Relaxed point defects in AlGaBeO4 (Pnma)

Each is one defect in a periodic cell, named by the atoms that it adds and removes. Nearby atoms may have rearranged, and its site needn't be the most stable one. Unless it was free, the lattice is the bulk crystal's, which may come from another functional.

One O vacancy (Al16Be16Ga16O63), relaxed in r2SCAN:
111
Lattice="0 -5.5698 -8.9487 0 5.5698 -8.9487 9.6305 16.7093 0" pbc="T T T"
O 8.803 15.317 -16.92
O 4.199 6.955 -16.781
O 6.354 11.245 -16.798
O 1.549 2.64 -16.746
Be 0.834 1.452 -15.937
Ga 2.183 4.194 -15.68
Al 4.762 8.353 -15.643
Ga 7.468 12.526 -15.615
Be 8.767 15.315 -15.34
O 8.103 14.026 -14.562
O 3.291 5.454 -14.513
O 5.43 9.75 -14.546
O 0.818 1.393 -14.398
Ga 2.665 6.977 -13.471
Ga 6.967 9.746 -13.395
Al 9.628 16.699 -13.422
Be 5.678 6.958 -13.109
Be 5.679 12.529 -13.113
O 8.814 15.31 -12.435
O 1.528 0.107 -12.282
O 1.528 2.676 -12.277
O 1.535 5.668 -12.277
O 4.203 6.948 -12.284
O 6.345 8.247 -12.331
O 6.344 11.245 -12.33
O 9.021 12.528 -12.296
O 6.348 13.817 -12.327
O 9.011 18.096 -12.302
O 4 4.177 -12.16
O 3.985 9.751 -12.17
Be 0.865 1.387 -11.497
Ga 2.172 4.172 -11.226
Al 4.825 5.568 -11.181
Al 4.818 8.356 -11.196
Al 4.81 11.14 -11.19
Ga 7.457 12.534 -11.163
Be 8.771 15.307 -10.868
O 5.642 6.962 -10.2
O 5.637 12.532 -10.205
O 0.631 -1.405 -10.058
O 0.613 4.179 -10.065
O 5.431 9.747 -10.071
O 8.086 11.029 -10.103
O 8.117 14.009 -10.082
O 8.106 16.589 -10.082
O 3.288 2.895 -10.047
O 3.284 5.465 -10.028
O 3.29 8.467 -10.043
O 0.815 1.382 -9.932
Be 3.962 4.173 -9.254
Be 3.95 9.759 -9.261
Al 0.012 -2.793 -8.954
Ga 2.644 1.411 -8.975
Ga 2.68 6.988 -9.005
Al 9.57 11.126 -8.985
Al 0.007 -0.005 -8.938
Al 0.003 2.773 -8.947
Ga 6.967 9.733 -8.91
Ga 6.983 15.309 -8.896
Be 5.691 6.955 -8.633
Be 5.68 12.533 -8.634
O 8.827 15.296 -7.962
O 6.343 8.246 -7.851
O 6.349 11.24 -7.858
O 1.534 0.108 -7.797
O 1.527 2.7 -7.824
O 4.199 6.96 -7.829
O 9.062 12.487 -7.815
O 6.35 13.81 -7.847
O 9.014 18.098 -7.825
O 4.002 4.187 -7.698
O 3.996 9.743 -7.691
Be 0.885 1.425 -7.016
Ga 1.992 4.539 -7.028
Al 4.814 5.556 -6.703
Al 4.818 8.351 -6.705
Al 4.819 11.137 -6.709
Ga 7.441 12.528 -6.656
Be 8.77 15.312 -6.394
O 5.639 6.961 -5.731
O 5.644 12.519 -5.73
O 0.624 -1.401 -5.592
O 0.61 4.191 -5.6
O 3.277 5.48 -5.58
O 3.287 8.459 -5.565
O 5.438 9.742 -5.589
O 8.093 11.034 -5.613
O 8.11 14.021 -5.621
O 8.105 16.596 -5.615
O 3.329 2.842 -5.529
O 0.823 1.389 -5.449
Be 3.887 4.152 -4.81
Be 3.957 9.744 -4.78
Al 0.005 0 -4.474
Al 0.023 2.789 -4.482
Ga 2.658 6.955 -4.511
Al 9.626 13.924 -4.462
Ga 6.989 9.743 -4.434
O 8.808 15.314 -3.496
O 4.2 6.966 -3.354
O 6.352 11.241 -3.374
O 1.53 2.675 -3.313
Be 0.877 1.38 -2.548
Ga 2.173 4.185 -2.284
Al 4.818 8.353 -2.234
Ga 7.464 12.519 -2.195
Be 8.751 15.302 -1.935
O 3.284 5.471 -1.092
O 5.441 9.745 -1.117
O 8.099 14.024 -1.142
O 0.842 1.354 -0.952
